Relaxed structures from a DFT study of an adlayer of OH on Mo(111)

They can include metastable forms and reference structures, such as a clean host or a free molecule. Learned potentials proposed many of the starting structures, and made any amorphous part.

A slab (H11Mo84O11), relaxed in rev-vdW-DF2 with the first 42 atoms held:
106
Lattice="11.7814 0 0 -5.8907 10.203 0 0 0 25" pbc="T T F"
Mo 9.257 0.486 6
Mo 1.683 1.943 6
Mo 5.891 3.401 6
Mo -1.683 4.859 6
Mo 2.525 6.316 6
Mo 6.732 7.774 6
Mo -0.841 9.231 6
Mo 6.732 0.972 6.909
Mo -0.841 2.429 6.909
Mo 3.366 3.887 6.909
Mo 7.574 5.344 6.909
Mo 0 6.802 6.909
Mo 4.208 8.26 6.909
Mo -3.366 9.717 6.909
Mo 0 0 7.818
Mo 4.208 1.458 7.818
Mo 8.415 2.915 7.818
Mo 0.842 4.373 7.818
Mo 5.049 5.83 7.818
Mo -2.525 7.288 7.818
Mo 1.683 8.745 7.818
Mo 9.257 0.486 8.727
Mo 1.683 1.943 8.727
Mo 5.891 3.401 8.727
Mo -1.683 4.859 8.727
Mo 2.525 6.316 8.727
Mo 6.732 7.774 8.727
Mo -0.841 9.231 8.727
Mo 6.732 0.972 9.636
Mo -0.841 2.429 9.636
Mo 3.366 3.887 9.636
Mo 7.574 5.344 9.636
Mo 0 6.802 9.636
Mo 4.208 8.26 9.636
Mo -3.366 9.717 9.636
Mo 0 0 10.545
Mo 4.208 1.458 10.545
Mo 8.415 2.915 10.545
Mo 0.842 4.373 10.545
Mo 5.049 5.83 10.545
Mo -2.525 7.288 10.545
Mo 1.683 8.745 10.545
Mo 9.247 0.488 11.464
Mo 1.689 1.942 11.457
Mo 5.892 3.394 11.455
Mo -1.692 4.859 11.465
Mo 2.517 6.324 11.458
Mo 6.743 7.776 11.453
Mo -0.842 9.229 11.469
Mo -0.825 2.415 12.345
Mo 3.356 3.891 12.343
Mo 7.571 5.353 12.35
Mo 4.214 8.243 12.347
Mo 6.726 0.978 12.355
Mo 0.02 6.796 12.364
Mo -3.37 9.723 12.363
Mo 5.047 5.832 13.247
Mo 4.194 1.46 13.298
Mo 8.407 2.913 13.318
Mo 0.838 4.358 13.26
Mo -2.531 7.28 13.312
Mo 1.683 8.745 13.32
Mo -5.884 10.194 13.26
Mo 9.276 0.464 14.154
Mo 1.689 1.932 14.23
Mo 5.852 3.412 14.169
Mo -1.654 4.838 14.157
Mo 2.529 6.266 14.205
Mo 6.691 7.768 14.19
Mo -0.863 9.231 14.16
Mo 6.711 0.984 15.087
Mo -0.861 2.384 15.093
Mo 3.349 3.904 15.081
Mo 7.553 5.344 15.068
Mo 0.006 6.794 15.101
Mo 4.191 8.218 15.105
Mo -3.359 9.688 15.118
Mo 8.442 2.974 15.825
Mo -2.515 7.282 15.81
Mo 1.721 8.808 15.822
Mo 11.762 0.022 15.855
Mo 4.224 1.498 15.91
Mo 0.808 4.383 15.86
Mo 5.046 5.862 15.884
O 7.08 0.258 17.033
O 3.912 3.259 17.017
O 10.098 2.606 17.081
O 8.019 4.693 17.051
O -0.843 7.039 17.111
O 3.366 8.452 17.085
O -3.154 8.841 17.128
H 6.19 0.292 17.504
H -1.268 3.374 17.543
H 3.772 9.228 17.541
H -0.65 7.85 17.619
H -3.968 8.693 17.645
O 11.216 0.2 17.691
O 4.507 0.621 17.677
O 0.256 4.601 17.689
H 7.291 4.695 17.702
O 4.896 6.177 17.75
H -1.935 10.007 17.749
H 3.33 3.266 17.801
H 10.748 1.059 17.861
H -0.197 5.461 17.878
H 4.352 6.951 18.022

A slab (H11Mo84O11), relaxed in rev-vdW-DF2 with the first 42 atoms held:
106
Lattice="11.7814 0 0 -5.8907 10.203 0 0 0 25" pbc="T T F"
Mo 9.257 0.486 6
Mo 1.683 1.943 6
Mo 5.891 3.401 6
Mo -1.683 4.859 6
Mo 2.525 6.316 6
Mo 6.732 7.774 6
Mo -0.841 9.231 6
Mo 6.732 0.972 6.909
Mo -0.841 2.429 6.909
Mo 3.366 3.887 6.909
Mo 7.574 5.344 6.909
Mo 0 6.802 6.909
Mo 4.208 8.26 6.909
Mo -3.366 9.717 6.909
Mo 0 0 7.818
Mo 4.208 1.458 7.818
Mo 8.415 2.915 7.818
Mo 0.842 4.373 7.818
Mo 5.049 5.83 7.818
Mo -2.525 7.288 7.818
Mo 1.683 8.745 7.818
Mo 9.257 0.486 8.727
Mo 1.683 1.943 8.727
Mo 5.891 3.401 8.727
Mo -1.683 4.859 8.727
Mo 2.525 6.316 8.727
Mo 6.732 7.774 8.727
Mo -0.841 9.231 8.727
Mo 6.732 0.972 9.636
Mo -0.841 2.429 9.636
Mo 3.366 3.887 9.636
Mo 7.574 5.344 9.636
Mo 0 6.802 9.636
Mo 4.208 8.26 9.636
Mo -3.366 9.717 9.636
Mo 0 0 10.545
Mo 4.208 1.458 10.545
Mo 8.415 2.915 10.545
Mo 0.842 4.373 10.545
Mo 5.049 5.83 10.545
Mo -2.525 7.288 10.545
Mo 1.683 8.745 10.545
Mo 9.247 0.486 11.459
Mo 1.684 1.947 11.458
Mo 5.893 3.394 11.466
Mo -1.688 4.856 11.47
Mo 2.52 6.312 11.459
Mo 6.732 7.773 11.452
Mo -0.846 9.236 11.461
Mo -0.859 2.409 12.345
Mo 0.005 6.811 12.35
Mo -3.375 9.704 12.349
Mo 6.739 0.959 12.355
Mo 3.354 3.885 12.356
Mo 7.567 5.362 12.35
Mo 4.218 8.251 12.353
Mo 4.201 1.456 13.318
Mo 8.408 2.907 13.327
Mo 0.829 4.37 13.304
Mo 5.048 5.837 13.265
Mo -2.538 7.293 13.284
Mo 1.683 8.736 13.295
Mo 5.878 10.179 13.256
Mo 9.256 0.433 14.21
Mo 1.644 1.91 14.15
Mo 5.875 3.437 14.153
Mo -1.702 4.878 14.162
Mo 2.55 6.313 14.187
Mo 6.72 7.779 14.248
Mo -0.857 9.205 14.161
Mo 6.714 0.939 15.073
Mo -0.868 2.397 15.068
Mo 3.326 3.85 15.099
Mo 7.571 5.349 15.091
Mo 0.03 6.802 15.072
Mo 4.188 8.245 15.118
Mo -3.362 9.752 15.118
Mo 4.23 1.468 15.834
Mo 8.365 2.924 15.812
Mo 0.759 4.36 15.801
Mo 0 0.024 15.861
Mo 5.066 5.811 15.863
Mo -2.5 7.326 15.868
Mo 1.663 8.713 15.9
O 6.029 1.343 17.017
O -0.479 3.114 17.03
O 7.884 4.534 17.033
O 0.382 5.981 17.038
O 3.049 0.181 17.112
O 3.535 3.081 17.113
O 3.363 8.294 17.089
H 6.169 0.495 17.533
H -0.125 2.36 17.563
H 2.745 2.799 17.61
H 7.04 4.573 17.552
H -0.394 5.983 17.635
O -1.802 7.804 17.606
H -2.406 9.616 17.556
O 0.383 0.456 17.702
O 5.184 5.136 17.654
H -0.894 8.22 17.723
H 3.73 8.931 17.73
O 0.667 9.032 17.689
H 4.668 4.304 17.822
H 1.363 0.4 17.862
H 1.199 8.753 18.456

A slab (H14Mo84O14), relaxed in rev-vdW-DF2 with the first 42 atoms held:
112
Lattice="11.7814 0 0 -5.8907 10.203 0 0 0 25" pbc="T T F"
Mo 9.257 0.486 6
Mo 1.683 1.943 6
Mo 5.891 3.401 6
Mo -1.683 4.859 6
Mo 2.525 6.316 6
Mo 6.732 7.774 6
Mo -0.841 9.231 6
Mo 6.732 0.972 6.909
Mo -0.841 2.429 6.909
Mo 3.366 3.887 6.909
Mo 7.574 5.344 6.909
Mo 0 6.802 6.909
Mo 4.208 8.26 6.909
Mo -3.366 9.717 6.909
Mo 0 0 7.818
Mo 4.208 1.458 7.818
Mo 8.415 2.915 7.818
Mo 0.842 4.373 7.818
Mo 5.049 5.83 7.818
Mo -2.525 7.288 7.818
Mo 1.683 8.745 7.818
Mo 9.257 0.486 8.727
Mo 1.683 1.943 8.727
Mo 5.891 3.401 8.727
Mo -1.683 4.859 8.727
Mo 2.525 6.316 8.727
Mo 6.732 7.774 8.727
Mo -0.841 9.231 8.727
Mo 6.732 0.972 9.636
Mo -0.841 2.429 9.636
Mo 3.366 3.887 9.636
Mo 7.574 5.344 9.636
Mo 0 6.802 9.636
Mo 4.208 8.26 9.636
Mo -3.366 9.717 9.636
Mo 0 0 10.545
Mo 4.208 1.458 10.545
Mo 8.415 2.915 10.545
Mo 0.842 4.373 10.545
Mo 5.049 5.83 10.545
Mo -2.525 7.288 10.545
Mo 1.683 8.745 10.545
Mo 2.529 6.3 11.448
Mo -0.867 9.238 11.437
Mo 9.27 0.493 11.455
Mo 1.675 1.94 11.479
Mo 5.893 3.407 11.475
Mo -1.69 4.84 11.473
Mo 6.717 7.772 11.477
Mo 6.72 0.974 12.325
Mo -0.017 6.796 12.312
Mo 4.225 8.253 12.343
Mo -0.843 2.426 12.391
Mo 3.36 3.893 12.376
Mo 7.558 5.356 12.374
Mo -3.393 9.707 12.367
Mo 1.657 8.738 13.196
Mo 11.766 0.008 13.347
Mo 4.209 1.456 13.3
Mo 8.432 2.897 13.335
Mo 0.837 4.364 13.328
Mo 5.041 5.833 13.336
Mo -2.547 7.282 13.253
Mo 9.238 0.445 14.127
Mo 2.522 6.364 14.087
Mo -0.837 9.194 14.143
Mo 1.676 1.934 14.176
Mo 5.863 3.474 14.18
Mo -1.711 4.853 14.201
Mo 6.733 7.823 14.313
Mo 6.735 0.901 14.995
Mo 0.012 6.855 15.035
Mo 4.059 8.293 15.05
Mo -3.345 9.763 15.107
Mo 3.374 3.812 15.199
Mo 7.597 5.235 15.168
Mo -0.837 2.469 15.305
Mo 4.299 1.384 15.799
Mo 0.879 4.505 15.809
Mo -2.437 7.296 15.789
Mo 8.303 2.829 15.854
Mo 1.63 8.743 15.884
Mo 5.861 10.173 15.944
Mo 4.801 5.877 16.016
O 6.67 6.802 16.25
O 2.891 5.262 16.751
O 6.805 1.667 16.979
O 9.761 1.724 16.964
O 0.312 6.171 17.022
O 4.774 8.703 17.019
O 3.29 -0.001 17.123
O 0.101 3.108 17.119
O 7.884 4.466 17.13
O 3.657 2.832 17.164
H 6.819 7.155 17.154
H 0.531 2.248 17.464
H -0.559 6.17 17.492
H 7.187 0.989 17.581
H 2.845 2.514 17.608
H 6.978 4.543 17.567
H 3.081 4.844 17.621
O -2.364 6.682 17.639
H 4.057 9.031 17.608
H -2.044 9.545 17.582
O 0.747 0.682 17.665
H 10.167 2.183 17.733
H 1.696 0.429 17.776
O 5.37 5.084 17.797
H -2.809 5.806 17.794
O 1.909 9.121 17.784
H 4.966 4.2 17.942
H 1.571 8.471 18.428

A slab (H14Mo84O14), relaxed in rev-vdW-DF2 with the first 42 atoms held:
112
Lattice="11.7814 0 0 -5.8907 10.203 0 0 0 25" pbc="T T F"
Mo 9.257 0.486 6
Mo 1.683 1.943 6
Mo 5.891 3.401 6
Mo -1.683 4.859 6
Mo 2.525 6.316 6
Mo 6.732 7.774 6
Mo -0.841 9.231 6
Mo 6.732 0.972 6.909
Mo -0.841 2.429 6.909
Mo 3.366 3.887 6.909
Mo 7.574 5.344 6.909
Mo 0 6.802 6.909
Mo 4.208 8.26 6.909
Mo -3.366 9.717 6.909
Mo 0 0 7.818
Mo 4.208 1.458 7.818
Mo 8.415 2.915 7.818
Mo 0.842 4.373 7.818
Mo 5.049 5.83 7.818
Mo -2.525 7.288 7.818
Mo 1.683 8.745 7.818
Mo 9.257 0.486 8.727
Mo 1.683 1.943 8.727
Mo 5.891 3.401 8.727
Mo -1.683 4.859 8.727
Mo 2.525 6.316 8.727
Mo 6.732 7.774 8.727
Mo -0.841 9.231 8.727
Mo 6.732 0.972 9.636
Mo -0.841 2.429 9.636
Mo 3.366 3.887 9.636
Mo 7.574 5.344 9.636
Mo 0 6.802 9.636
Mo 4.208 8.26 9.636
Mo -3.366 9.717 9.636
Mo 0 0 10.545
Mo 4.208 1.458 10.545
Mo 8.415 2.915 10.545
Mo 0.842 4.373 10.545
Mo 5.049 5.83 10.545
Mo -2.525 7.288 10.545
Mo 1.683 8.745 10.545
Mo 9.259 0.49 11.447
Mo -0.856 9.236 11.447
Mo 1.687 1.942 11.46
Mo 5.883 3.411 11.475
Mo -1.688 4.851 11.464
Mo 2.528 6.31 11.456
Mo 6.721 7.772 11.467
Mo 6.709 0.981 12.336
Mo -0.837 2.433 12.348
Mo 0.002 6.803 12.345
Mo 4.203 8.248 12.343
Mo 3.352 3.91 12.37
Mo 7.563 5.363 12.369
Mo -3.382 9.71 12.362
Mo 1.657 8.745 13.233
Mo 4.205 1.459 13.3
Mo 8.402 2.906 13.31
Mo 0.847 4.371 13.29
Mo 5.043 5.847 13.317
Mo -2.545 7.29 13.261
Mo 5.892 10.196 13.303
Mo 9.225 0.46 14.117
Mo 1.684 1.939 14.157
Mo 5.847 3.486 14.186
Mo -1.697 4.879 14.182
Mo -0.83 9.219 14.167
Mo 2.513 6.371 14.261
Mo 6.732 7.846 14.302
Mo 6.719 0.959 15.043
Mo 4.099 8.388 15.047
Mo -0.87 2.414 15.066
Mo -0.03 6.85 15.07
Mo -3.339 9.785 15.109
Mo 3.362 3.81 15.167
Mo 7.63 5.234 15.176
Mo 4.211 1.456 15.828
Mo 8.359 2.863 15.842
Mo -2.401 7.311 15.826
Mo -0.003 0.044 15.946
Mo 0.687 4.269 15.859
Mo 4.961 5.981 15.94
Mo 1.636 8.784 15.885
O 2.961 5.577 16.271
O 6.81 6.866 16.279
O 7.003 1.663 17.021
O 10.009 2.122 16.988
H 2.396 5.834 17.044
O 0.489 6.102 17.02
O 4.779 8.777 17.016
O 3.263 0.036 17.137
O 3.631 3.008 17.121
O 7.925 4.494 17.142
H 6.927 7.186 17.2
H 7.409 0.968 17.589
H 2.74 3.002 17.562
O 0.858 3.376 17.617
H 7.021 4.532 17.575
H -0.292 6.173 17.62
H 4.06 9.092 17.611
H -2.03 9.611 17.584
O 0.739 0.684 17.666
H 0.803 2.372 17.671
H -1.33 2.67 17.67
O 5.346 5.19 17.735
O -2.257 6.711 17.674
H 1.691 0.45 17.8
H -2.71 5.844 17.843
O 1.991 9.203 17.78
H 4.801 4.381 17.875
H 1.611 8.696 18.519

A slab (H14Mo84O14), relaxed in rev-vdW-DF2 with the first 42 atoms held:
112
Lattice="11.7814 0 0 -5.8907 10.203 0 0 0 25" pbc="T T F"
Mo 9.257 0.486 6
Mo 1.683 1.943 6
Mo 5.891 3.401 6
Mo -1.683 4.859 6
Mo 2.525 6.316 6
Mo 6.732 7.774 6
Mo -0.841 9.231 6
Mo 6.732 0.972 6.909
Mo -0.841 2.429 6.909
Mo 3.366 3.887 6.909
Mo 7.574 5.344 6.909
Mo 0 6.802 6.909
Mo 4.208 8.26 6.909
Mo -3.366 9.717 6.909
Mo 0 0 7.818
Mo 4.208 1.458 7.818
Mo 8.415 2.915 7.818
Mo 0.842 4.373 7.818
Mo 5.049 5.83 7.818
Mo -2.525 7.288 7.818
Mo 1.683 8.745 7.818
Mo 9.257 0.486 8.727
Mo 1.683 1.943 8.727
Mo 5.891 3.401 8.727
Mo -1.683 4.859 8.727
Mo 2.525 6.316 8.727
Mo 6.732 7.774 8.727
Mo -0.841 9.231 8.727
Mo 6.732 0.972 9.636
Mo -0.841 2.429 9.636
Mo 3.366 3.887 9.636
Mo 7.574 5.344 9.636
Mo 0 6.802 9.636
Mo 4.208 8.26 9.636
Mo -3.366 9.717 9.636
Mo 0 0 10.545
Mo 4.208 1.458 10.545
Mo 8.415 2.915 10.545
Mo 0.842 4.373 10.545
Mo 5.049 5.83 10.545
Mo -2.525 7.288 10.545
Mo 1.683 8.745 10.545
Mo 9.248 0.49 11.448
Mo 1.681 1.953 11.452
Mo 5.897 3.416 11.476
Mo -1.69 4.856 11.476
Mo 2.519 6.302 11.47
Mo 6.74 7.742 11.46
Mo -0.833 9.223 11.458
Mo 6.726 0.993 12.335
Mo -0.849 2.442 12.344
Mo 4.224 8.229 12.341
Mo -3.365 9.71 12.322
Mo 3.373 3.877 12.383
Mo 7.598 5.334 12.393
Mo -0.001 6.784 12.363
Mo 5.881 10.18 13.222
Mo 4.185 1.49 13.29
Mo 0.839 4.373 13.315
Mo 5.034 5.803 13.321
Mo -2.527 7.266 13.336
Mo 1.704 8.735 13.293
Mo 8.423 2.915 13.36
Mo 9.296 0.468 14.122
Mo 1.65 1.932 14.123
Mo -0.835 9.229 14.108
Mo 5.905 3.432 14.201
Mo 2.477 6.249 14.201
Mo 6.747 7.783 14.169
Mo -1.658 4.875 14.296
Mo 6.657 0.959 14.983
Mo -0.792 2.3 15.031
Mo 4.224 8.226 15.046
Mo -3.418 9.736 14.983
Mo 0.022 6.888 15.106
Mo 7.527 5.365 15.189
Mo 3.34 3.855 15.3
Mo 5.09 5.861 15.844
Mo 1.776 8.828 15.795
Mo 4.331 1.353 15.914
Mo 0.789 4.331 15.862
Mo -2.458 7.591 15.918
Mo -5.861 10.152 15.883
Mo 8.398 2.591 16.128
O -2.6 4.559 16.239
O 7.655 0.629 16.851
H 1.766 2.185 16.884
O -2.408 9.764 16.877
O 10.252 2.102 17.023
O 2.087 3.111 16.982
H -2.014 4.741 17.025
O 3.395 8.24 17.025
O 4.033 4.666 17.104
O 6.716 5.592 17.116
O -0.653 7.247 17.059
H -0.558 6.383 17.542
H 7.255 6.378 17.541
H 7.045 0.803 17.605
H -1.151 2.845 17.556
O -0.324 4.597 17.626
H 3.812 8.877 17.639
O 5.02 1.851 17.663
H 4.36 3.957 17.7
O -5.473 9.624 17.686
H -3.001 9.826 17.656
H 5.865 2.388 17.766
O 7.402 3.077 17.782
H 7.154 4.042 17.777
O -3.553 7.455 17.754
H -4.925 8.813 17.853
H 0.199 4.391 18.423
H -2.985 7.363 18.54

A slab (H14Mo84O14), relaxed in rev-vdW-DF2 with the first 42 atoms held:
112
Lattice="11.7814 0 0 -5.8907 10.203 0 0 0 25" pbc="T T F"
Mo 9.257 0.486 6
Mo 1.683 1.943 6
Mo 5.891 3.401 6
Mo -1.683 4.859 6
Mo 2.525 6.316 6
Mo 6.732 7.774 6
Mo -0.841 9.231 6
Mo 6.732 0.972 6.909
Mo -0.841 2.429 6.909
Mo 3.366 3.887 6.909
Mo 7.574 5.344 6.909
Mo 0 6.802 6.909
Mo 4.208 8.26 6.909
Mo -3.366 9.717 6.909
Mo 0 0 7.818
Mo 4.208 1.458 7.818
Mo 8.415 2.915 7.818
Mo 0.842 4.373 7.818
Mo 5.049 5.83 7.818
Mo -2.525 7.288 7.818
Mo 1.683 8.745 7.818
Mo 9.257 0.486 8.727
Mo 1.683 1.943 8.727
Mo 5.891 3.401 8.727
Mo -1.683 4.859 8.727
Mo 2.525 6.316 8.727
Mo 6.732 7.774 8.727
Mo -0.841 9.231 8.727
Mo 6.732 0.972 9.636
Mo -0.841 2.429 9.636
Mo 3.366 3.887 9.636
Mo 7.574 5.344 9.636
Mo 0 6.802 9.636
Mo 4.208 8.26 9.636
Mo -3.366 9.717 9.636
Mo 0 0 10.545
Mo 4.208 1.458 10.545
Mo 8.415 2.915 10.545
Mo 0.842 4.373 10.545
Mo 5.049 5.83 10.545
Mo -2.525 7.288 10.545
Mo 1.683 8.745 10.545
Mo 9.243 0.492 11.438
Mo 1.685 1.956 11.454
Mo 5.906 3.4 11.475
Mo -1.699 4.862 11.481
Mo 2.511 6.314 11.471
Mo 6.744 7.756 11.455
Mo -0.841 9.215 11.467
Mo 6.706 0.982 12.327
Mo -0.832 2.451 12.334
Mo 4.214 8.245 12.314
Mo -3.376 9.7 12.334
Mo 3.389 3.876 12.36
Mo 7.579 5.315 12.429
Mo -0.01 6.79 12.394
Mo 4.173 1.457 13.275
Mo 0.835 4.402 13.311
Mo 5.06 5.812 13.266
Mo -2.532 7.271 13.327
Mo 1.676 8.711 13.35
Mo -5.89 10.199 13.252
Mo 8.409 2.908 13.366
Mo 9.28 0.466 14.057
Mo 1.692 1.933 14.173
Mo 2.535 6.273 14.152
Mo 6.698 7.752 14.165
Mo -0.839 9.201 14.164
Mo 5.85 3.431 14.31
Mo -1.659 4.899 14.29
Mo 6.627 0.912 14.914
Mo -0.759 2.373 14.972
Mo 4.235 8.269 15.007
Mo -3.431 9.72 15.041
Mo 3.334 3.831 15.11
Mo 7.567 5.418 15.286
Mo 0.018 6.888 15.276
Mo 4.925 5.917 15.845
Mo -2.604 7.424 15.835
Mo 11.648 0.021 15.89
Mo 4.213 1.343 15.868
Mo 0.85 4.29 15.867
Mo 1.869 8.968 15.948
Mo 8.523 2.498 16.004
O -2.539 4.452 16.281
O 6.788 3.674 16.372
O 7.556 0.767 16.845
O 1.535 7.148 16.83
O 10.321 1.835 16.934
H 2.357 6.605 16.908
H 6.126 3.324 17.031
H -1.867 4.588 17.016
O 3.824 8.935 16.999
O -2.705 10.045 17.003
O -1.017 7.068 17.103
O 2.51 3.885 17.167
O 7.788 6.499 17.167
H 6.723 1.038 17.387
H 7.1 7.145 17.421
H -1.044 2.557 17.485
H -3.548 10.169 17.548
O 5.295 1.776 17.63
H 2.45 3.006 17.589
O -0.328 4.267 17.632
H 3.963 8.208 17.645
O 4.273 5.964 17.682
H -0.89 6.283 17.678
O -5.169 10.117 17.739
H 3.686 5.219 17.95
H 4.871 1.421 18.431
H 0.112 0.131 18.466
H 0.176 4.333 18.462

A slab (H16Mo84O16), relaxed in rev-vdW-DF2 with the first 42 atoms held:
116
Lattice="11.7814 0 0 -5.8907 10.203 0 0 0 25" pbc="T T F"
Mo 9.257 0.486 6
Mo 1.683 1.943 6
Mo 5.891 3.401 6
Mo -1.683 4.859 6
Mo 2.525 6.316 6
Mo 6.732 7.774 6
Mo -0.841 9.231 6
Mo 6.732 0.972 6.909
Mo -0.841 2.429 6.909
Mo 3.366 3.887 6.909
Mo 7.574 5.344 6.909
Mo 0 6.802 6.909
Mo 4.208 8.26 6.909
Mo -3.366 9.717 6.909
Mo 0 0 7.818
Mo 4.208 1.458 7.818
Mo 8.415 2.915 7.818
Mo 0.842 4.373 7.818
Mo 5.049 5.83 7.818
Mo -2.525 7.288 7.818
Mo 1.683 8.745 7.818
Mo 9.257 0.486 8.727
Mo 1.683 1.943 8.727
Mo 5.891 3.401 8.727
Mo -1.683 4.859 8.727
Mo 2.525 6.316 8.727
Mo 6.732 7.774 8.727
Mo -0.841 9.231 8.727
Mo 6.732 0.972 9.636
Mo -0.841 2.429 9.636
Mo 3.366 3.887 9.636
Mo 7.574 5.344 9.636
Mo 0 6.802 9.636
Mo 4.208 8.26 9.636
Mo -3.366 9.717 9.636
Mo 0 0 10.545
Mo 4.208 1.458 10.545
Mo 8.415 2.915 10.545
Mo 0.842 4.373 10.545
Mo 5.049 5.83 10.545
Mo -2.525 7.288 10.545
Mo 1.683 8.745 10.545
Mo 9.271 0.489 11.444
Mo -1.679 4.864 11.449
Mo 1.684 1.941 11.477
Mo 5.866 3.41 11.464
Mo 2.53 6.291 11.457
Mo 6.738 7.769 11.479
Mo -0.862 9.226 11.452
Mo 6.726 0.983 12.287
Mo 0.006 6.785 12.316
Mo 4.213 8.262 12.348
Mo -0.821 2.42 12.37
Mo 3.362 3.857 12.392
Mo 7.572 5.343 12.366
Mo -3.383 9.737 12.399
Mo 8.404 2.929 13.229
Mo 1.698 8.75 13.233
Mo 4.171 1.428 13.326
Mo 5.038 5.837 13.318
Mo -2.538 7.287 13.348
Mo 5.892 10.189 13.313
Mo 0.857 4.351 13.36
Mo 9.239 0.471 14.137
Mo -0.851 9.212 14.066
Mo 5.868 3.386 14.201
Mo -1.7 4.885 14.189
Mo 2.546 6.321 14.153
Mo 6.76 7.763 14.206
Mo 1.724 1.894 14.374
Mo 6.74 0.984 14.935
Mo -0.878 2.376 15.029
Mo 0.118 6.857 14.988
Mo 4.173 8.262 15.096
Mo 3.431 3.921 15.158
Mo 7.457 5.32 15.154
Mo -3.437 9.591 15.266
Mo 8.37 2.732 15.822
Mo 1.603 8.837 15.843
Mo 11.646 0.038 15.932
Mo 0.603 4.496 15.879
Mo 5.024 5.861 15.882
Mo -2.255 7.286 16.042
Mo 4.373 1.175 16.08
O 2.661 2.293 16.149
O -2.488 5.235 16.173
O -1.934 9.302 16.806
O 6.396 0.267 16.878
O -0.975 3.361 16.936
H -1.993 4.684 16.866
O -0.31 6.324 16.996
O 3.943 4.55 17.136
O 6.697 5.469 17.083
O 4.476 7.554 17.055
O -4.448 9.692 17.151
H 7.039 0.87 17.396
H 0.367 6.824 17.534
H 3.606 7.535 17.532
O 8.266 1.9 17.619
H -0.815 2.644 17.604
H 4.38 3.74 17.56
H 7.212 6.193 17.555
H -4.411 8.793 17.573
O 10.809 0.745 17.689
O 1.783 7.974 17.688
H -2.434 9.302 17.657
H 9.101 1.393 17.832
H 2.502 4.483 17.779
O 4.583 2.118 17.875
H 1.715 3.169 17.892
O 1.548 4.138 17.898
O -3.319 7.304 17.863
H 5.418 1.939 18.343
H 11.298 0.363 18.441
H 1.57 8.587 18.415
H -2.838 6.992 18.65

A slab (H16Mo84O16), relaxed in rev-vdW-DF2 with the first 42 atoms held:
116
Lattice="11.7814 0 0 -5.8907 10.203 0 0 0 25" pbc="T T F"
Mo 9.257 0.486 6
Mo 1.683 1.943 6
Mo 5.891 3.401 6
Mo -1.683 4.859 6
Mo 2.525 6.316 6
Mo 6.732 7.774 6
Mo -0.841 9.231 6
Mo 6.732 0.972 6.909
Mo -0.841 2.429 6.909
Mo 3.366 3.887 6.909
Mo 7.574 5.344 6.909
Mo 0 6.802 6.909
Mo 4.208 8.26 6.909
Mo -3.366 9.717 6.909
Mo 0 0 7.818
Mo 4.208 1.458 7.818
Mo 8.415 2.915 7.818
Mo 0.842 4.373 7.818
Mo 5.049 5.83 7.818
Mo -2.525 7.288 7.818
Mo 1.683 8.745 7.818
Mo 9.257 0.486 8.727
Mo 1.683 1.943 8.727
Mo 5.891 3.401 8.727
Mo -1.683 4.859 8.727
Mo 2.525 6.316 8.727
Mo 6.732 7.774 8.727
Mo -0.841 9.231 8.727
Mo 6.732 0.972 9.636
Mo -0.841 2.429 9.636
Mo 3.366 3.887 9.636
Mo 7.574 5.344 9.636
Mo 0 6.802 9.636
Mo 4.208 8.26 9.636
Mo -3.366 9.717 9.636
Mo 0 0 10.545
Mo 4.208 1.458 10.545
Mo 8.415 2.915 10.545
Mo 0.842 4.373 10.545
Mo 5.049 5.83 10.545
Mo -2.525 7.288 10.545
Mo 1.683 8.745 10.545
Mo 9.271 0.492 11.438
Mo -1.685 4.863 11.447
Mo 1.691 1.946 11.482
Mo 5.867 3.408 11.469
Mo 2.54 6.291 11.451
Mo 6.745 7.772 11.485
Mo -0.862 9.231 11.46
Mo 6.724 0.991 12.298
Mo 0.01 6.785 12.31
Mo 4.222 8.267 12.334
Mo -0.823 2.426 12.355
Mo 3.394 3.853 12.43
Mo 7.571 5.332 12.384
Mo -3.358 9.733 12.403
Mo 8.392 2.915 13.237
Mo 1.707 8.75 13.221
Mo 0.011 -0.001 13.308
Mo 0.855 4.366 13.322
Mo 5.048 5.826 13.314
Mo 4.18 1.435 13.363
Mo -2.533 7.293 13.353
Mo 9.265 0.483 14.119
Mo 2.561 6.329 14.126
Mo -0.828 9.207 14.083
Mo -1.712 4.86 14.175
Mo 6.775 7.78 14.208
Mo 1.649 1.938 14.302
Mo 5.89 3.352 14.325
Mo 6.803 0.885 14.96
Mo -0.866 2.412 15.036
Mo 0.131 6.85 14.97
Mo 7.508 5.332 15.147
Mo 4.174 8.294 15.066
Mo 3.322 3.945 15.248
Mo -3.399 9.653 15.262
Mo 8.407 2.728 15.821
Mo 0.735 4.516 15.818
Mo 5.049 5.979 15.812
Mo 11.691 0.038 15.914
Mo 1.669 8.778 15.855
Mo -2.247 7.226 16.032
O 2.721 2.101 16.214
O -2.453 5.173 16.204
Mo 4.584 1.03 16.291
O 5.049 3.141 16.358
O -1.882 9.21 16.743
H -1.891 4.634 16.861
O 6.517 0.238 16.966
O -0.76 3.396 16.966
O -0.325 6.366 16.999
H 2.345 2.199 17.119
H 5.515 3.552 17.121
O 6.617 5.396 17.081
O 4.562 7.61 17.055
O -4.395 9.719 17.144
O 2.39 4.497 17.164
H 7.161 0.869 17.454
H 2.53 5.384 17.549
H 0.321 6.897 17.535
H 3.685 7.626 17.527
O 8.363 1.921 17.63
H -0.642 2.637 17.596
H 7.143 6.083 17.595
H -4.327 8.812 17.556
H -2.309 9.325 17.631
O 10.878 0.774 17.686
O 1.894 7.895 17.711
H 9.21 1.421 17.827
O -3.375 7.268 17.831
O 4.154 1.189 18.237
H 11.38 0.393 18.431
H 1.727 8.513 18.446
H -2.885 7.045 18.642
H 4.884 1.029 18.86
